Relaxed structures from a DFT study of these cases:
- bis(cyclopentadienyl)nickel adsorbed on bare Ru(0001)
- the reaction NiCp2 → C10H9Ni* + H* (by C-H scission; NiCp2 = bis(cyclopentadienyl)nickel) on bare Ru(0001)
- the reaction NiCp2 → Ni(C5H5)* + C5H5* (NiCp2 = bis(cyclopentadienyl)nickel) on bare Ru(0001)

They can include metastable forms and reference structures, such as a clean host or a free molecule. Learned potentials proposed many of the starting structures, and made any amorphous part.

A slab (C10H10NiRu64, net moment 1 μB), relaxed in r2SCAN+rVV10 with the first 32 atoms held:
85
Lattice="10.788 0 0 -5.394 9.3427 0 0 0 27.5" pbc="T T F"
Ru 0 1.557 6
Ru 2.697 1.557 6
Ru 5.394 1.557 6
Ru 8.091 1.557 6
Ru -1.348 3.893 6
Ru 1.348 3.893 6
Ru 4.045 3.893 6
Ru 6.743 3.893 6
Ru -2.697 6.228 6
Ru 0 6.228 6
Ru 2.697 6.228 6
Ru 5.394 6.228 6
Ru -4.045 8.564 6
Ru -1.348 8.564 6
Ru 1.348 8.564 6
Ru 4.045 8.564 6
Ru 1.348 0.779 8.126
Ru 4.045 0.779 8.126
Ru 6.743 0.779 8.126
Ru 9.44 0.779 8.126
Ru 0 3.114 8.126
Ru 2.697 3.114 8.126
Ru 5.394 3.114 8.126
Ru 8.091 3.114 8.126
Ru -1.348 5.45 8.126
Ru 1.348 5.45 8.126
Ru 4.045 5.45 8.126
Ru 6.743 5.45 8.126
Ru -2.697 7.786 8.126
Ru 0 7.786 8.126
Ru 2.697 7.786 8.126
Ru 5.394 7.786 8.126
Ru 2.696 1.558 10.248
Ru 5.395 1.559 10.246
Ru -1.354 3.896 10.235
Ru 6.736 3.898 10.242
Ru -2.705 6.232 10.242
Ru -1.349 8.563 10.246
Ru 0.004 1.561 10.26
Ru 8.089 1.562 10.25
Ru 1.347 3.888 10.26
Ru 4.042 3.89 10.259
Ru -0.005 6.228 10.25
Ru 2.698 6.229 10.262
Ru 5.388 6.232 10.262
Ru -4.045 8.569 10.26
Ru 1.344 8.567 10.262
Ru 4.046 8.564 10.262
Ru 9.44 0.737 12.29
Ru 1.367 0.758 12.3
Ru 4.046 0.778 12.309
Ru 6.73 0.763 12.298
Ru 0.014 3.106 12.342
Ru 2.724 3.109 12.3
Ru 5.362 3.105 12.296
Ru 8.083 3.093 12.33
Ru 4.047 5.442 12.306
Ru -1.334 5.467 12.33
Ru 1.385 5.471 12.289
Ru 6.707 5.47 12.308
Ru -2.705 7.818 12.296
Ru 0.007 7.805 12.298
Ru 2.689 7.79 12.305
Ru 5.401 7.789 12.306
C -2.494 4.555 14.364
C 8.409 3.114 14.469
C -1.188 5.175 14.469
H 7.375 5.086 14.62
H -0.518 1.818 14.666
C -0.948 2.818 14.71
C -0.217 4.082 14.711
H 0.863 4.208 14.666
H 7.627 2.518 14.927
H -1.063 6.149 14.926
Ni -0.577 3.445 16.553
H 1.637 1.835 17.398
C 0.837 2.451 17.778
H 1.768 4.484 17.85
H 9.945 0.996 18.032
C 0.906 3.856 18.014
C -0.477 2.008 18.106
C -1.225 3.142 18.519
C -0.368 4.287 18.465
H -0.644 5.297 18.724
H 8.527 3.142 18.822

A slab (C10H10NiRu64), relaxed in r2SCAN+rVV10 with the first 32 atoms held:
85
Lattice="10.788 0 0 -5.394 9.3427 0 0 0 27.5" pbc="T T F"
Ru 0 1.557 6
Ru 2.697 1.557 6
Ru 5.394 1.557 6
Ru 8.091 1.557 6
Ru -1.348 3.893 6
Ru 1.348 3.893 6
Ru 4.045 3.893 6
Ru 6.743 3.893 6
Ru -2.697 6.228 6
Ru 0 6.228 6
Ru 2.697 6.228 6
Ru 5.394 6.228 6
Ru -4.045 8.564 6
Ru -1.348 8.564 6
Ru 1.348 8.564 6
Ru 4.045 8.564 6
Ru 1.348 0.779 8.126
Ru 4.045 0.779 8.126
Ru 6.743 0.779 8.126
Ru 9.44 0.779 8.126
Ru 0 3.114 8.126
Ru 2.697 3.114 8.126
Ru 5.394 3.114 8.126
Ru 8.091 3.114 8.126
Ru -1.348 5.45 8.126
Ru 1.348 5.45 8.126
Ru 4.045 5.45 8.126
Ru 6.743 5.45 8.126
Ru -2.697 7.786 8.126
Ru 0 7.786 8.126
Ru 2.697 7.786 8.126
Ru 5.394 7.786 8.126
Ru -0.012 1.557 10.236
Ru 2.69 1.573 10.246
Ru -1.354 3.895 10.247
Ru 6.747 3.895 10.248
Ru -4.051 8.564 10.243
Ru 1.348 8.562 10.247
Ru 4.035 8.574 10.237
Ru 5.396 1.56 10.258
Ru 8.088 1.561 10.257
Ru 1.359 3.892 10.261
Ru 4.04 3.899 10.259
Ru -2.698 6.228 10.253
Ru -0.001 6.233 10.256
Ru 2.711 6.218 10.263
Ru 5.385 6.232 10.252
Ru -1.349 8.566 10.254
Ru 1.322 0.781 12.305
Ru 4.075 0.774 12.32
Ru 6.764 0.78 12.295
Ru 9.402 0.789 12.288
Ru -0.05 3.146 12.288
Ru 5.442 3.097 12.298
Ru 8.078 3.099 12.294
Ru -1.321 5.46 12.288
Ru 1.321 5.469 12.301
Ru 6.766 5.462 12.34
Ru -2.652 7.787 12.272
Ru 0.001 7.77 12.294
Ru 2.66 7.805 12.292
Ru 5.362 7.815 12.316
Ru 2.6 3.071 12.396
Ru 4.057 5.466 12.432
H 1.422 0.847 14.145
C 5.427 6.557 14.135
C 2.021 1.859 14.158
H 5.305 7.699 14.22
Ni 4.112 3.692 14.325
H 4.025 0.762 14.354
C 3.437 1.689 14.556
C 6.708 5.989 14.56
H -3.144 6.542 14.566
C 4.377 5.78 14.814
H 3.421 6.227 15.061
C 1.458 2.76 15.165
H 0.432 3.109 15.161
C 6.45 4.956 15.478
C 5.062 4.85 15.703
C 3.651 2.385 15.781
H 7.212 4.403 16.01
C 2.416 3.058 16.104
H 4.477 2.216 16.457
H 4.662 4.484 16.637
H 2.276 3.713 16.954

A slab (C10H10NiRu64, net moment 1.6 μB), relaxed in r2SCAN+rVV10 with the first 32 atoms held:
85
Lattice="10.788 0 0 -5.394 9.3427 0 0 0 27.5" pbc="T T F"
Ru 0 1.557 6
Ru 2.697 1.557 6
Ru 5.394 1.557 6
Ru 8.091 1.557 6
Ru -1.348 3.893 6
Ru 1.348 3.893 6
Ru 4.045 3.893 6
Ru 6.743 3.893 6
Ru -2.697 6.228 6
Ru 0 6.228 6
Ru 2.697 6.228 6
Ru 5.394 6.228 6
Ru -4.045 8.564 6
Ru -1.348 8.564 6
Ru 1.348 8.564 6
Ru 4.045 8.564 6
Ru 1.348 0.779 8.126
Ru 4.045 0.779 8.126
Ru 6.743 0.779 8.126
Ru 9.44 0.779 8.126
Ru 0 3.114 8.126
Ru 2.697 3.114 8.126
Ru 5.394 3.114 8.126
Ru 8.091 3.114 8.126
Ru -1.348 5.45 8.126
Ru 1.348 5.45 8.126
Ru 4.045 5.45 8.126
Ru 6.743 5.45 8.126
Ru -2.697 7.786 8.126
Ru 0 7.786 8.126
Ru 2.697 7.786 8.126
Ru 5.394 7.786 8.126
Ru -0.008 1.561 10.245
Ru 2.701 1.555 10.243
Ru 5.392 1.553 10.246
Ru 1.341 3.898 10.245
Ru 2.694 6.228 10.244
Ru -1.346 8.569 10.246
Ru 1.342 8.568 10.246
Ru 4.045 8.567 10.244
Ru 8.088 1.555 10.259
Ru -1.354 3.896 10.261
Ru 4.038 3.892 10.254
Ru 6.741 3.895 10.261
Ru -2.7 6.23 10.262
Ru 0.001 6.233 10.259
Ru 5.389 6.232 10.258
Ru -4.048 8.572 10.254
Ru 1.334 0.769 12.337
Ru 6.766 0.771 12.297
Ru 9.404 0.769 12.297
Ru -0.049 3.141 12.296
Ru 2.701 3.132 12.33
Ru 5.428 3.128 12.287
Ru 8.091 3.109 12.306
Ru -1.344 5.453 12.306
Ru 1.339 5.484 12.297
Ru 4.049 5.474 12.295
Ru 6.733 5.456 12.302
Ru -2.693 7.75 12.286
Ru 0.018 7.77 12.297
Ru 2.697 7.785 12.307
Ru 5.376 7.771 12.295
Ru 4.056 0.773 12.419
C 1.645 2.133 14.434
C 3.256 0.396 14.526
C 1.805 0.678 14.506
C 3.969 1.671 14.521
C 2.969 2.76 14.499
H 0.723 2.65 14.683
H 4.982 1.809 14.875
H 3.152 3.758 14.875
H -1.724 8.805 14.884
H -4.344 9.341 14.878
Ni 2.648 1.577 16.301
H 0.298 1.542 17.956
C 1.376 1.577 18.014
C 2.173 2.755 18.017
H 1.807 3.769 17.96
H 4.477 0.334 18.133
C 2.247 0.453 18.073
C 3.584 0.939 18.109
C 3.539 2.361 18.075
H 4.392 3.023 18.076
H -3.445 8.759 18.072

A slab (C10H10NiRu64), relaxed in r2SCAN+rVV10 with the first 32 atoms held:
85
Lattice="10.788 0 0 -5.394 9.3427 0 0 0 27.5" pbc="T T F"
Ru 0 1.557 6
Ru 2.697 1.557 6
Ru 5.394 1.557 6
Ru 8.091 1.557 6
Ru -1.348 3.893 6
Ru 1.348 3.893 6
Ru 4.045 3.893 6
Ru 6.743 3.893 6
Ru -2.697 6.228 6
Ru 0 6.228 6
Ru 2.697 6.228 6
Ru 5.394 6.228 6
Ru -4.045 8.564 6
Ru -1.348 8.564 6
Ru 1.348 8.564 6
Ru 4.045 8.564 6
Ru 1.348 0.779 8.126
Ru 4.045 0.779 8.126
Ru 6.743 0.779 8.126
Ru 9.44 0.779 8.126
Ru 0 3.114 8.126
Ru 2.697 3.114 8.126
Ru 5.394 3.114 8.126
Ru 8.091 3.114 8.126
Ru -1.348 5.45 8.126
Ru 1.348 5.45 8.126
Ru 4.045 5.45 8.126
Ru 6.743 5.45 8.126
Ru -2.697 7.786 8.126
Ru 0 7.786 8.126
Ru 2.697 7.786 8.126
Ru 5.394 7.786 8.126
Ru 2.693 1.546 10.225
Ru 5.392 1.555 10.24
Ru 8.083 1.554 10.244
Ru 4.056 3.896 10.236
Ru -2.692 6.236 10.249
Ru -0.012 6.229 10.237
Ru -1.359 8.564 10.25
Ru 4.042 8.567 10.247
Ru 0.006 1.574 10.263
Ru -1.343 3.889 10.255
Ru 1.349 3.892 10.276
Ru 6.735 3.89 10.25
Ru 2.694 6.231 10.258
Ru 5.391 6.234 10.258
Ru -4.049 8.562 10.262
Ru 1.347 8.568 10.263
Ru 1.355 0.747 12.298
Ru 9.434 0.737 12.285
Ru 4.025 0.761 12.287
Ru 6.741 0.763 12.292
Ru 2.767 3.052 12.293
Ru 5.35 3.087 12.329
Ru 8.084 3.085 12.322
Ru -1.326 5.457 12.331
Ru 6.728 5.481 12.307
Ru 1.332 5.567 12.298
Ru -2.707 7.806 12.296
Ru 0.013 7.793 12.289
Ru 2.67 7.809 12.296
Ru 5.403 7.839 12.289
Ru -0.035 3.053 12.445
Ru 4.037 5.498 12.365
H 8.221 3.241 14.226
C -1.488 3.622 14.169
Ni 1.733 4.036 14.155
C 5.335 4.82 14.2
H 6.371 5.225 14.322
C 5.028 3.412 14.472
C -1.18 5.022 14.489
C 4.206 5.628 14.606
C -0.464 2.786 14.75
H -1.958 5.711 14.814
H -0.576 1.722 14.911
H 5.776 2.73 14.868
H 4.305 6.672 14.875
C 3.698 3.404 15.093
C 3.251 4.744 15.272
C 0.057 4.98 15.274
C 0.402 3.633 15.546
H 3.342 2.549 15.652
H 0.427 5.842 15.813
H 2.664 5.092 16.114
H 0.991 3.276 16.384

A slab (C10H10NiRu64, net moment 1 μB), relaxed in r2SCAN+rVV10 with the first 32 atoms held:
85
Lattice="10.788 0 0 -5.394 9.3427 0 0 0 27.5" pbc="T T F"
Ru 0 1.557 6
Ru 2.697 1.557 6
Ru 5.394 1.557 6
Ru 8.091 1.557 6
Ru -1.348 3.893 6
Ru 1.348 3.893 6
Ru 4.045 3.893 6
Ru 6.743 3.893 6
Ru -2.697 6.228 6
Ru 0 6.228 6
Ru 2.697 6.228 6
Ru 5.394 6.228 6
Ru -4.045 8.564 6
Ru -1.348 8.564 6
Ru 1.348 8.564 6
Ru 4.045 8.564 6
Ru 1.348 0.779 8.126
Ru 4.045 0.779 8.126
Ru 6.743 0.779 8.126
Ru 9.44 0.779 8.126
Ru 0 3.114 8.126
Ru 2.697 3.114 8.126
Ru 5.394 3.114 8.126
Ru 8.091 3.114 8.126
Ru -1.348 5.45 8.126
Ru 1.348 5.45 8.126
Ru 4.045 5.45 8.126
Ru 6.743 5.45 8.126
Ru -2.697 7.786 8.126
Ru 0 7.786 8.126
Ru 2.697 7.786 8.126
Ru 5.394 7.786 8.126
Ru 2.696 1.556 10.246
Ru 1.348 3.893 10.248
Ru 4.047 3.894 10.246
Ru 6.74 3.898 10.25
Ru -2.702 6.232 10.235
Ru 5.387 6.234 10.242
Ru -4.053 8.568 10.242
Ru 0.001 1.562 10.26
Ru 5.39 1.56 10.262
Ru 8.092 1.557 10.263
Ru -1.345 3.896 10.26
Ru -0.001 6.224 10.26
Ru 2.693 6.226 10.259
Ru -1.354 8.564 10.25
Ru 1.349 8.564 10.262
Ru 4.04 8.568 10.262
Ru 1.341 0.811 12.296
Ru 4.053 0.798 12.298
Ru 6.735 0.783 12.305
Ru 9.447 0.782 12.306
Ru 0.019 3.094 12.3
Ru 2.698 3.114 12.309
Ru 5.381 3.099 12.298
Ru 8.091 3.072 12.289
Ru -1.334 5.442 12.341
Ru 1.376 5.444 12.3
Ru 4.014 5.441 12.296
Ru 6.735 5.429 12.33
Ru -2.682 7.802 12.33
Ru 0.037 7.807 12.289
Ru 2.698 7.778 12.306
Ru 5.359 7.806 12.308
C -3.841 6.89 14.364
C 7.059 5.448 14.468
C -2.534 7.507 14.469
H 6.029 7.422 14.621
H -1.869 4.149 14.663
C -2.297 5.149 14.709
C -1.564 6.412 14.709
H -0.483 6.536 14.663
H 6.276 4.854 14.926
H -2.407 8.481 14.927
Ni -1.922 5.774 16.552
H 0.281 4.152 17.404
C -0.517 4.774 17.781
H 0.425 6.801 17.853
H 8.582 3.329 18.031
C -0.441 6.179 18.016
C -1.835 4.339 18.106
C -2.578 5.477 18.514
C -1.714 6.617 18.462
H -1.986 7.63 18.717
H 7.173 5.484 18.813

A slab (C10H10NiRu64, net moment 1.6 μB), relaxed in r2SCAN+rVV10 with the first 32 atoms held:
85
Lattice="10.788 0 0 -5.394 9.3427 0 0 0 27.5" pbc="T T F"
Ru 0 1.557 6
Ru 2.697 1.557 6
Ru 5.394 1.557 6
Ru 8.091 1.557 6
Ru -1.348 3.893 6
Ru 1.348 3.893 6
Ru 4.045 3.893 6
Ru 6.743 3.893 6
Ru -2.697 6.228 6
Ru 0 6.228 6
Ru 2.697 6.228 6
Ru 5.394 6.228 6
Ru -4.045 8.564 6
Ru -1.348 8.564 6
Ru 1.348 8.564 6
Ru 4.045 8.564 6
Ru 1.348 0.779 8.126
Ru 4.045 0.779 8.126
Ru 6.743 0.779 8.126
Ru 9.44 0.779 8.126
Ru 0 3.114 8.126
Ru 2.697 3.114 8.126
Ru 5.394 3.114 8.126
Ru 8.091 3.114 8.126
Ru -1.348 5.45 8.126
Ru 1.348 5.45 8.126
Ru 4.045 5.45 8.126
Ru 6.743 5.45 8.126
Ru -2.697 7.786 8.126
Ru 0 7.786 8.126
Ru 2.697 7.786 8.126
Ru 5.394 7.786 8.126
Ru -0.002 1.559 10.253
Ru 2.694 1.558 10.252
Ru 5.393 1.559 10.253
Ru 8.089 1.559 10.254
Ru -1.35 3.894 10.253
Ru 1.346 3.895 10.253
Ru 4.044 3.895 10.253
Ru 6.74 3.894 10.254
Ru -2.699 6.23 10.253
Ru -0.002 6.23 10.254
Ru 2.695 6.231 10.254
Ru 5.392 6.23 10.254
Ru -4.047 8.566 10.253
Ru -1.351 8.565 10.253
Ru 1.347 8.566 10.254
Ru 4.042 8.565 10.251
Ru 1.346 0.782 12.302
Ru 4.044 0.779 12.303
Ru 6.738 0.781 12.306
Ru 9.434 0.783 12.304
Ru -0.004 3.119 12.304
Ru 2.695 3.119 12.303
Ru 5.392 3.117 12.305
Ru 8.089 3.117 12.305
Ru -1.352 5.452 12.306
Ru 1.345 5.451 12.305
Ru 4.042 5.452 12.305
Ru 6.74 5.454 12.305
Ru -2.699 7.787 12.304
Ru -0.004 7.789 12.306
Ru 2.693 7.788 12.306
Ru 5.39 7.785 12.303
H 2.15 2.757 15.024
H 5.904 8.125 15
H 3.52 0.441 15.105
H 9.927 1.1 15.065
C 10.217 0.511 15.927
C 2.487 2.252 15.921
C 5.548 8.625 15.892
C 3.212 1.024 15.964
Ni 1.311 0.765 16.914
C 5.762 8.201 17.227
C 3.419 0.684 17.324
C 9.985 0.846 17.284
C 2.247 2.67 17.253
H 6.299 7.316 17.531
H 9.48 1.73 17.641
H 1.705 3.553 17.552
H -1.474 9.142 17.687
C 2.808 1.692 18.124
C 5.187 9.176 18.09
H 2.772 1.708 19.203
H 5.204 9.155 19.17

A slab (C10H10NiRu64), relaxed in r2SCAN+rVV10 with the first 32 atoms held:
85
Lattice="10.788 0 0 -5.394 9.3427 0 0 0 27.5" pbc="T T F"
Ru 0 1.557 6
Ru 2.697 1.557 6
Ru 5.394 1.557 6
Ru 8.091 1.557 6
Ru -1.348 3.893 6
Ru 1.348 3.893 6
Ru 4.045 3.893 6
Ru 6.743 3.893 6
Ru -2.697 6.228 6
Ru 0 6.228 6
Ru 2.697 6.228 6
Ru 5.394 6.228 6
Ru -4.045 8.564 6
Ru -1.348 8.564 6
Ru 1.348 8.564 6
Ru 4.045 8.564 6
Ru 1.348 0.779 8.126
Ru 4.045 0.779 8.126
Ru 6.743 0.779 8.126
Ru 9.44 0.779 8.126
Ru 0 3.114 8.126
Ru 2.697 3.114 8.126
Ru 5.394 3.114 8.126
Ru 8.091 3.114 8.126
Ru -1.348 5.45 8.126
Ru 1.348 5.45 8.126
Ru 4.045 5.45 8.126
Ru 6.743 5.45 8.126
Ru -2.697 7.786 8.126
Ru 0 7.786 8.126
Ru 2.697 7.786 8.126
Ru 5.394 7.786 8.126
Ru -0.004 1.526 10.219
Ru 2.701 1.555 10.247
Ru -1.377 3.902 10.234
Ru 6.741 3.895 10.25
Ru 2.691 6.231 10.239
Ru -4.041 8.559 10.249
Ru 5.391 1.547 10.264
Ru 8.09 1.559 10.259
Ru 1.361 3.902 10.255
Ru 4.032 3.899 10.251
Ru -2.693 6.236 10.264
Ru 0.005 6.218 10.257
Ru 5.395 6.222 10.265
Ru -1.357 8.569 10.251
Ru 1.358 8.568 10.256
Ru 4.042 8.566 10.251
Ru -0.044 3.109 12.217
Ru 4.063 0.746 12.29
Ru 6.738 0.735 12.292
Ru 2.679 3.122 12.314
Ru 8.087 3.137 12.287
Ru -1.305 5.465 12.304
Ru 4.059 5.454 12.348
Ru -2.646 7.781 12.289
Ru 0.004 7.793 12.306
Ru 2.662 7.767 12.293
Ru 5.381 7.797 12.295
Ru 1.39 0.779 12.351
Ru 9.444 0.844 12.361
Ru 5.392 3.078 12.355
Ru 1.35 5.49 12.351
Ru 6.785 5.469 12.393
Ni 0.86 3.733 14.179
C 0.078 0.183 14.261
C 6.056 3.318 14.444
C 4.695 3.772 14.44
C 4.663 5.235 14.447
H 5.284 8.452 14.418
C 6.917 4.515 14.454
C 6.069 5.67 14.488
C 1.369 0.777 14.574
C 9.82 1.159 14.551
H 3.86 3.169 14.778
H 7.928 4.511 14.845
H 2.212 0.168 14.881
H 8.851 0.842 14.927
H 6.365 2.37 14.868
H 6.385 6.61 14.921
H 3.894 5.766 15.001
C 1.1 2.064 15.232
C -0.3 2.311 15.186
H -0.842 2.975 15.852
H 1.783 2.474 15.976

A slab (C10H10NiRu64), relaxed in r2SCAN+rVV10 with the first 32 atoms held:
85
Lattice="10.788 0 0 -5.394 9.3427 0 0 0 27.5" pbc="T T F"
Ru 0 1.557 6
Ru 2.697 1.557 6
Ru 5.394 1.557 6
Ru 8.091 1.557 6
Ru -1.348 3.893 6
Ru 1.348 3.893 6
Ru 4.045 3.893 6
Ru 6.743 3.893 6
Ru -2.697 6.228 6
Ru 0 6.228 6
Ru 2.697 6.228 6
Ru 5.394 6.228 6
Ru -4.045 8.564 6
Ru -1.348 8.564 6
Ru 1.348 8.564 6
Ru 4.045 8.564 6
Ru 1.348 0.779 8.126
Ru 4.045 0.779 8.126
Ru 6.743 0.779 8.126
Ru 9.44 0.779 8.126
Ru 0 3.114 8.126
Ru 2.697 3.114 8.126
Ru 5.394 3.114 8.126
Ru 8.091 3.114 8.126
Ru -1.348 5.45 8.126
Ru 1.348 5.45 8.126
Ru 4.045 5.45 8.126
Ru 6.743 5.45 8.126
Ru -2.697 7.786 8.126
Ru 0 7.786 8.126
Ru 2.697 7.786 8.126
Ru 5.394 7.786 8.126
Ru 0.01 1.552 10.241
Ru 5.387 1.561 10.244
Ru 8.094 1.555 10.246
Ru -1.348 3.905 10.234
Ru 1.353 3.898 10.224
Ru 6.751 3.893 10.225
Ru -0.007 6.232 10.246
Ru 4.044 8.573 10.247
Ru 2.698 1.555 10.256
Ru 4.044 3.897 10.26
Ru -2.699 6.236 10.253
Ru 2.698 6.208 10.284
Ru 5.388 6.247 10.253
Ru -4.042 8.578 10.251
Ru -1.334 8.57 10.256
Ru 1.342 8.562 10.251
Ru 9.424 0.748 12.299
Ru 1.345 0.758 12.317
Ru 4.06 0.764 12.309
Ru 6.722 0.804 12.318
Ru -0.059 3.076 12.314
Ru 5.461 3.08 12.295
Ru 8.061 3.103 12.267
Ru 6.75 5.42 12.295
Ru -1.361 5.478 12.302
Ru -2.655 7.818 12.28
Ru -0.006 7.803 12.295
Ru 2.661 7.796 12.301
Ru 2.7 3.104 12.372
Ru 1.334 5.448 12.359
Ru 4.047 5.521 12.412
Ru 5.442 7.841 12.355
H 8.075 0.013 13.399
C 5.504 6.608 13.966
Ni 4.196 3.687 14.245
C 1.063 2.48 14.34
C -0.234 3.099 14.445
C 2.107 3.515 14.444
C -0.033 4.523 14.41
C 1.377 4.826 14.448
C 6.516 5.639 14.422
H 1.243 1.447 14.647
C 4.255 6.249 14.597
H -0.804 5.242 14.69
H 3.446 6.96 14.733
H -1.131 2.609 14.804
H -3.293 5.982 14.755
H 1.739 5.675 15.016
H 2.805 3.314 15.315
C 5.809 4.669 15.288
C 4.498 5.146 15.523
H 6.335 3.987 15.944
H 3.9 4.945 16.405

A slab (C10H10NiRu64), relaxed in r2SCAN+rVV10 with the first 32 atoms held:
85
Lattice="10.788 0 0 -5.394 9.3427 0 0 0 27.5" pbc="T T F"
Ru 0 1.557 6
Ru 2.697 1.557 6
Ru 5.394 1.557 6
Ru 8.091 1.557 6
Ru -1.348 3.893 6
Ru 1.348 3.893 6
Ru 4.045 3.893 6
Ru 6.743 3.893 6
Ru -2.697 6.228 6
Ru 0 6.228 6
Ru 2.697 6.228 6
Ru 5.394 6.228 6
Ru -4.045 8.564 6
Ru -1.348 8.564 6
Ru 1.348 8.564 6
Ru 4.045 8.564 6
Ru 1.348 0.779 8.126
Ru 4.045 0.779 8.126
Ru 6.743 0.779 8.126
Ru 9.44 0.779 8.126
Ru 0 3.114 8.126
Ru 2.697 3.114 8.126
Ru 5.394 3.114 8.126
Ru 8.091 3.114 8.126
Ru -1.348 5.45 8.126
Ru 1.348 5.45 8.126
Ru 4.045 5.45 8.126
Ru 6.743 5.45 8.126
Ru -2.697 7.786 8.126
Ru 0 7.786 8.126
Ru 2.697 7.786 8.126
Ru 5.394 7.786 8.126
Ru 8.095 1.55 10.237
Ru 0.002 1.552 10.244
Ru 5.393 1.557 10.243
Ru -1.347 3.896 10.24
Ru 1.355 3.893 10.227
Ru 6.751 3.895 10.245
Ru -0.006 6.239 10.241
Ru 1.348 8.565 10.247
Ru 2.693 1.563 10.255
Ru 4.043 3.887 10.273
Ru -2.708 6.239 10.261
Ru 2.693 6.219 10.269
Ru 5.395 6.237 10.262
Ru -4.046 8.567 10.259
Ru -1.35 8.57 10.261
Ru 4.044 8.564 10.268
Ru 1.356 0.742 12.311
Ru 9.411 0.747 12.289
Ru 4.051 0.758 12.304
Ru 6.743 0.752 12.287
Ru -0.044 3.087 12.298
Ru 5.447 3.08 12.319
Ru 8.069 3.112 12.304
Ru -1.33 5.502 12.28
Ru 1.338 5.467 12.348
Ru 4.062 5.49 12.314
Ru 6.753 5.452 12.347
Ru -2.673 7.818 12.292
Ru -0.002 7.828 12.291
Ru 2.708 7.792 12.3
Ru 5.372 7.806 12.297
Ru 2.673 3.109 12.404
C 7.159 3.971 14.248
H 8.15 3.453 14.285
Ni 4.191 3.727 14.253
C 1.288 2.661 14.391
C -0.054 3.196 14.42
C 0.059 4.64 14.395
C 2.238 3.766 14.529
C 1.443 5.022 14.48
C 7.088 5.372 14.632
H -2.878 6.078 14.591
H 1.515 1.658 14.742
H -0.755 5.308 14.676
H -0.879 2.658 14.869
C 6.049 3.296 14.944
H 1.769 5.926 14.979
H 6.104 2.238 15.17
H 2.928 3.65 15.432
C 6.007 5.537 15.524
C 5.414 4.286 15.789
H 5.741 6.472 15.997
H 4.81 4.084 16.664
